Relaxed surfaces of SbTaO5 (Cc)

Miller indices refer to the conventional cell with roughly a = 12.7 Å, b = 4.8 Å, c = 5.5 Å, beta = 104.1°. A slab's termination, or an adsorbate's site, needn't be the most stable one. Unless it was free, the lattice is the bulk crystal's, which may come from another functional.

A (100) slab (20 O, 4 Sb and 4 Ta atoms), relaxed in r2SCAN with the first 12 atoms held:
28
Lattice="4.8098 0 0 0 5.4519 0 0 0 26.2815" pbc="T T F"
O 0.361 0.664 11.296
O 4.449 3.39 11.296
Sb 1.169 2.313 11.831
Sb 3.641 5.039 11.831
O 2.766 1.269 12.554
O 2.043 3.995 12.554
O 0.368 2.356 13.728
O 4.442 5.082 13.728
Ta 3.63 1.367 14.621
Ta 1.179 4.093 14.621
O 2.091 0.226 14.894
O 2.718 2.952 14.894
O 2.266 1.17 7.459
O 2.544 3.896 7.459
O 4.664 1.437 8.266
Ta 1.339 2.639 8.308
O 0.145 4.163 8.266
Ta 3.471 5.364 8.308
O 1.941 2.548 10.073
O 2.869 5.274 10.073
O 4.32 1.046 16.329
O 0.489 3.772 16.329
O 2.083 1.955 17.976
O 2.727 4.68 17.976
Sb 3.712 0.914 18.17
Sb 1.098 3.64 18.17
O 4.52 2.514 18.968
O 0.29 5.24 18.968

A (010) slab (50 O, 10 Sb and 10 Ta atoms), relaxed in r2SCAN:
70
Lattice="5.4519 0 0 2.4218 12.5551 0 0 0 26.2974" pbc="T T F"
O 2.351 1.781 7.153
O 4.571 3.546 7.235
O 6.184 9.131 7.319
O 3.051 10.614 7.314
O 5.216 6.432 7.58
Sb 3.804 1.878 8.221
Ta 7.047 10.665 8.239
Ta 5.493 4.724 8.315
O 6.618 12.508 8.433
Sb 5.044 8.169 8.518
O 1.815 4.768 9.009
O 3.295 7.674 9.086
O 5.494 2.453 9.187
O 5.017 9.996 9.357
O 4.445 4.904 9.822
O 2.798 2.502 9.941
O 6.156 7.501 9.915
O 2.319 10.007 9.968
O 3.782 12.552 9.97
Sb 1.066 1.775 10.737
Ta 2.772 4.541 10.66
Sb 2.308 8.105 10.775
Ta 4.089 10.911 10.773
O 2.531 6.246 11.373
O 1.096 3.72 11.498
O 4.882 1.209 11.572
O 3.982 8.785 11.615
O 5.658 11.22 11.708
O 3.848 3.704 12.245
O 2.115 1.284 12.309
O 6.683 8.821 12.336
O 2.92 11.119 12.327
O 5.259 6.322 12.39
Sb 3.8 1.811 13.057
Ta 5.562 4.627 13.072
Sb 5.01 8.089 13.24
Ta 6.773 10.905 13.225
O 4.048 0.045 13.907
O 5.472 2.544 13.962
O 1.709 4.841 13.97
O 3.326 7.562 13.988
O 5.058 9.982 14.052
O 4.447 4.943 14.59
O 2.771 2.507 14.683
O 6.092 7.487 14.725
O 2.307 9.998 14.799
O 3.742 12.523 14.924
Sb 1.098 1.827 15.522
Ta 2.878 4.633 15.524
Sb 2.277 8.053 15.561
Ta 3.983 10.818 15.637
O 1.109 3.73 16.329
O 2.571 6.275 16.327
O 4.945 1.223 16.382
O 4.009 8.779 16.356
O 5.656 11.182 16.476
O 3.806 3.719 16.94
O 6.705 8.73 17.11
O 2.085 1.396 17.211
O 3.026 11.045 17.288
Sb 3.833 1.892 17.779
O 5.408 6.23 17.865
Ta 6.704 11.001 17.982
Ta 5.836 4.388 18.059
Sb 5.015 8.156 18.076
O 4.005 0.155 18.718
O 4.973 2.853 18.978
O 1.84 4.336 18.983
O 3.562 8.059 19.144
O 5.782 9.824 19.062

A (111) slab (40 O, 8 Sb and 8 Ta atoms), relaxed in r2SCAN with the first 24 atoms held:
56
Lattice="6.891 0 0 -0.4799 7.2544 0 0 0 27.4356" pbc="T T F"
O 5.959 6.032 11.258
Ta 1.454 1.932 11.601
O 3.082 5.437 11.576
Ta 1.231 5.529 11.569
O 1.673 0.15 12.045
O 4.586 0.705 12.026
Sb 4.776 2.541 12.641
O 2.817 2.736 12.566
Sb 4.513 6.212 12.688
O -0.117 2.11 12.893
O 0.812 4.915 13.263
O 5.107 4.407 13.4
O 5.952 6.805 14.036
O 3.255 6.334 14.167
O 4.76 1.856 14.551
O 1.883 1.261 14.869
Ta 0.032 1.353 14.862
Ta -0.224 5.009 14.894
O -0.006 3.228 15.338
O 2.907 3.783 15.319
Sb 3.098 5.619 15.934
O 1.138 5.814 15.859
Sb 3.314 2.035 15.98
O 5.095 5.188 16.186
O 2.724 1.087 7.207
O 2.513 4.789 7.629
O 0.162 7.025 7.781
O 0.675 2.894 8.124
Ta 2.175 6.552 8.137
Ta 2.603 2.692 8.169
O 4.53 2.708 8.31
O 5.787 4.917 8.757
O 3.95 6.946 8.859
Sb 5.851 6.739 9.288
Sb 6.102 3.132 9.374
O 1.289 6.214 9.746
O 2.429 1.959 9.905
O 6.657 1.285 10.112
O 0.682 3.716 10.805
O 4.901 3.283 10.904
O 6.488 0.79 16.582
O 3.855 0.23 16.755
O 4.775 2.669 17.375
O 2.072 2.094 17.548
O 3.007 4.885 17.725
Ta 5.491 0.87 18.248
Ta 5.158 4.459 18.253
O 5.17 6.318 18.542
O 0.116 4.275 18.669
O 0.103 1.243 19.298
Sb 2.079 1.204 19.252
Sb 1.996 4.594 19.348
O 3.997 1.119 19.475
O 1.536 6.467 19.745
O 4.052 4.265 19.759
O 1.876 2.89 20.289

A (110) slab (30 O, 6 Sb and 6 Ta atoms), relaxed in r2SCAN with the first 14 atoms held:
42
Lattice="5.4519 0 0 -1.5151 6.7224 0 0 0 27.4797" pbc="T T F"
O -0.176 4.84 11.941
Ta 0.156 3.017 11.993
O 0.058 0.778 12.061
O 2.784 0.519 12.736
O 1.742 2.946 12.943
Sb -0.413 6.254 13.294
O 4.468 2.722 13.528
O 3.39 5.465 13.856
Ta 2.882 2.14 14.282
O 0.664 5.206 14.531
O 1.145 1.016 14.72
O 3.871 0.753 15.407
O 2.55 3.462 15.538
Sb 2.313 5.417 15.477
O -0.193 6.539 7.317
O 0.325 2.892 7.437
Ta 0.267 4.746 7.905
O 2.772 2.394 8.412
O 1.972 4.916 8.452
Sb 1.14 1.346 8.626
O 4.933 0.616 9.264
O -0.877 4.531 9.308
Ta 2.893 3.75 9.803
O 2.173 0.245 9.94
O 1.095 2.82 10.251
Sb 3.842 0.394 10.906
O 3.863 2.456 10.979
O 2.523 5.191 11.024
O -0.133 3.096 16.438
Ta 0.147 1.262 16.502
O 4.031 5.792 16.5
O 1.368 5.437 17.263
O 1.73 1.2 17.528
Sb -0.403 4.589 17.686
O 4.397 0.874 18.03
O 3.414 3.655 18.121
Ta 2.814 0.34 18.896
O 0.427 3.341 19.034
O -0.273 5.93 19.095
Sb 2.193 3.695 19.51
O 2.225 5.523 20.045
O 2.586 1.888 20.124
